Relaxed crystal structures

Cs2AlF5 (P4/mmm), relaxed in r2SCAN:
{"group": "P4/mmm", "cell": {"a": 6.588, "c": 3.842}, "sites": [["Cs", "2e", 0, 0.5, 0.5], ["Al", "1a", 0, 0, 0], ["F", "1b", 0, 0, 0.5], ["F", "4j", 0.1921, 0.1921, 0]]}

Cs2NaAlF6 (P-6m2), relaxed in r2SCAN:
{"group": "P-6m2", "cell": {"a": 6.289, "c": 10.146}, "sites": [["Cs", "1e", "2/3", "1/3", 0], ["Cs", "1d", "1/3", "2/3", 0.5], ["Cs", "2g", 0, 0, 0.2902], ["Al", "2h", "1/3", "2/3", 0.1324], ["Na", "2i", "2/3", "1/3", 0.3631], ["F", "3j", 0.2087, 0.7913, 0], ["F", "6n", 0.4732, 0.5268, 0.2181], ["F", "3k", 0.8246, 0.1754, 0.5]]}

Cs2NaAlF6 (Fm-3m), relaxed in PBE0:
{"group": "Fm-3m", "cell": {"a": 8.654}, "sites": [["Cs", "8c", 0.25, 0.25, 0.25], ["Na", "4b", 0.5, 0.5, 0.5], ["Al", "4a", 0, 0, 0], ["F", "24e", 0.2123, 0, 0]]}
